Computed properties of CsSn4Bi3 (P4/mmm)

CsSn4Bi3 was modelled from CsMg4As3 (P4/mmm; itself a constructed crystal) by replacing As by Bi, then replacing Mg by Sn.

r2SCAN: meta-GGA DFT (our DFT code), gave the structure
HSE06: hybrid DFT (our DFT code), relaxed for itself
PBEsol: plane-wave DFT (our DFT code), relaxed for itself

Computing times, on virtual CPUs of a shared AMD EPYC server
Method | k-points | One run
r2SCAN (our DFT code) | 8×8×3 | 58 s on 1 CPU
r2SCAN (VASP) | 8×8×3 | not given
PBEsol (our DFT code) | 8×8×3 | 34 s on 1 CPU
r2SCAN+SOC (our DFT code) | 8×8×3 | 84 s on 2 CPUs
TASK (VASP) | 8×8×3 | not given
HSE03 (our DFT code) | 8×8×3 | 50 s on 8 CPUs
HSE06 (our DFT code) | 8×8×3 | 50 s on 8 CPUs
One run is the wall time to compute the 8-atom cell from scratch, at fixed geometry with those k-points, plus any analysis of its bands, orbitals and charges, which differs between methods.

The cell's proportions changed by 57% as it relaxed. A machine-learned potential finds that this structure, once disturbed, distorts and gains at least 12 meV per atom. HSE06 tends to make a metal's bands too wide and its moments too large, so a GGA is often nearer to measurement. The density of states is a broadened average over interpolated bands, and can be 20% or more from the value at the Fermi level itself.

The crystal is tetragonal (P4/mmm). Its primitive cell in JSON:
{"lattice_angstrom": [[5.9507, 0.0, 0.0], [0.0, 5.9507, 0.0], [0.0, 0.0, 8.4017]], "species": ["Sn", "Sn", "Sn", "Sn", "Bi", "Bi", "Bi", "Cs"], "fractional": [[0.0, 0.5, 0.3275], [0.0, 0.5, 0.6725], [0.5, 0.0, 0.3275], [0.5, 0.0, 0.6725], [0.0, 0.0, 0.5], [0.5, 0.5, 0.1924], [0.5, 0.5, 0.8076], [0.0, 0.0, 0.0]]}

Method | Formation energy (eV/atom) | Volume per atom (Å³) | Density of states at E_F (states/eV per atom) | Highest phonon at Γ (cm⁻¹)
r2SCAN | −0.026 | 37.19 | 0.45 | 153
HSE06 | −0.005 | 37.48 | 0.36 | 144
PBEsol | −0.077 | 36.32 | 0.44 | 138

It has no band gap in r2SCAN, and the states at the Fermi level are mainly Sn p and Bi p. It has none in HSE03 or HSE06 either.

At 0 K, r2SCAN finds no imaginary vibration at the zone centre, though PBEsol finds almost no stiffness against one strain.